Relaxed surfaces of As2Te2S (C2/m)

Miller indices refer to the conventional cell with roughly a = 14.3 Å, b = 3.9 Å, c = 9.6 Å, beta = 96.0°. A slab's termination, or an adsorbate's site, needn't be the most stable one. Unless it was free, the lattice is the bulk crystal's, which may come from another functional.

A (100) slab (8 As, 4 S and 8 Te atoms), relaxed in r2SCAN+rVV10:
20
Lattice="3.9043 0 0 0 9.3684 0 0 0 27.928" pbc="T T F"
Te 0 5.972 7.134
Te 1.952 9.326 8.426
As 1.952 4.712 8.542
As 0 7.689 9.481
S 0 2.868 10.173
S 1.952 5.986 10.372
As 1.952 1.167 11.007
As 0 4.118 12.017
Te 0 8.883 12.049
Te 1.952 2.794 13.389
Te 1.952 6.575 14.539
Te 0 0.485 15.879
As 0 5.25 15.911
As 1.952 8.202 16.921
S 1.952 3.382 17.556
S 0 6.5 17.755
As 0 1.68 18.447
As 1.952 4.656 19.386
Te 1.952 0.042 19.502
Te 0 3.397 20.794

A (401) slab (16 As, 8 S and 16 Te atoms), relaxed in r2SCAN+rVV10:
40
Lattice="3.9043 0 0 -1.9521 20.6927 0 0 0 27.9515" pbc="T T F"
Te 1.952 15.41 7.143
Te 0 11.825 7.164
S 0 18.784 7.686
As 0 14.281 8.736
As 1.952 11.17 8.934
As 1.952 17.485 9.028
As 0 20.518 9.023
S 1.952 13.024 10.179
Te 0 3.155 10.485
Te 1.952 6.716 10.508
Te 0 16.356 10.645
Te 1.952 19.826 10.773
S 0 10.056 11.098
As 0 5.563 12.071
As 1.952 2.437 12.246
As 0 11.89 12.367
As 1.952 8.773 12.499
S 1.952 4.269 13.507
Te 1.952 15.086 13.826
Te 0 18.63 13.895
Te 0 7.608 14.057
Te 1.952 11.152 14.126
S 0 1.277 14.444
As 1.952 17.465 15.453
As 0 14.348 15.585
As 0 3.109 15.705
As 0 20.676 15.88
S 0 16.182 16.853
Te 1.952 6.413 17.178
Te 0 9.882 17.306
Te 1.952 19.522 17.443
Te 1.952 2.391 17.467
S 1.952 13.214 17.773
As 0 5.72 18.928
As 1.952 8.754 18.924
As 1.952 15.068 19.017
As 0 11.958 19.215
S 0 7.454 20.265
Te 1.952 10.829 20.808
Te 0 14.414 20.788

A (201) slab (12 As, 6 S and 12 Te atoms), relaxed in r2SCAN+rVV10:
30
Lattice="3.9043 0 0 -1.9521 12.4093 0 0 0 29.3677" pbc="T T F"
S 0.003 0.062 7.153
Te -0.002 9.085 7.496
As -0.001 2.09 7.976
Te 1.953 5.668 8.395
As -0.004 11.577 8.792
As 1.954 8.405 9.323
Te 1.95 1.889 9.846
As 0 5.434 10.28
Te 1.953 10.906 10.644
S -0.001 7.531 11.031
S 1.953 4.906 12.699
Te -0.001 1.519 13.128
As 1.951 7.015 13.437
Te 0.002 10.518 14.039
As -0.004 4.054 14.408
As 1.956 0.844 14.959
Te -0.002 6.789 15.329
As 1.953 10.292 15.931
Te 1.953 3.378 16.239
S 1.952 12.401 16.669
S 0.001 9.776 18.336
Te 1.951 6.401 18.723
As 0 11.873 19.088
Te 0.002 3.009 19.522
As 1.951 8.901 20.044
As 0.004 5.729 20.576
Te 1.951 11.639 20.973
As 1.953 2.807 21.392
Te 0.002 8.221 21.872
S 1.949 4.836 22.215

A (40-1) slab (12 As, 6 S and 12 Te atoms), relaxed in r2SCAN+rVV10:
30
Lattice="3.9043 0 0 1.9521 19.611 0 0 0 29.473" pbc="T T F"
Te 3.904 8.524 7.194
As 1.952 6.806 7.939
Te 1.952 10.888 9.754
S 1.952 7.064 10.107
As 3.904 8.946 10.088
Te 3.904 16.789 10.67
As 1.952 15.092 11.497
S 3.904 12.808 12.411
As 1.952 10.958 12.57
Te 3.904 9.01 12.866
Te 1.952 19.4 13.156
As 3.904 17.473 13.499
S 1.952 15.596 13.668
Te 1.952 5.731 14.046
As 3.904 13.308 14.596
As 3.904 4.037 14.878
Te 1.952 11.614 15.427
S 1.952 1.75 15.805
As 1.952 19.484 15.974
Te 3.904 17.557 16.317
Te 3.904 8.336 16.607
As 1.952 6.388 16.903
S 3.904 4.537 17.062
As 1.952 2.254 17.976
Te 3.904 0.557 18.803
As 3.904 8.399 19.385
S 1.952 10.281 19.366
Te 1.952 6.458 19.719
As 1.952 10.539 21.534
Te 3.904 8.822 22.279

A (20-1) slab (12 As, 6 S and 12 Te atoms), relaxed in r2SCAN+rVV10:
30
Lattice="3.9043 0 0 1.9521 11.4975 0 0 0 35.1137" pbc="T T F"
Te 3.906 9.076 7.185
As 1.954 7.226 7.463
S 1.954 6.913 9.625
As 3.906 8.739 10.094
Te 1.954 10.693 10.307
Te 3.906 8.015 12.789
As 1.954 9.956 13.047
Te 1.953 4.598 13.158
As 3.904 2.724 13.421
S 1.954 0.283 13.499
S 3.904 2.511 15.647
As 1.955 0.05 15.718
Te 1.954 9.653 15.922
As 1.952 4.369 16.058
Te 3.904 6.31 16.313
Te 1.952 3.671 18.8
As 3.904 5.612 19.056
Te 3.903 0.328 19.191
As 3.902 9.931 19.396
S 1.952 7.47 19.467
S 3.902 9.698 21.615
As 1.952 7.257 21.692
Te 3.904 5.383 21.956
As 3.902 0.025 22.066
Te 1.95 1.966 22.324
Te 1.95 10.785 24.807
As 1.95 1.242 25.02
S 3.902 3.068 25.489
As 3.902 2.755 27.651
Te 1.95 0.905 27.929
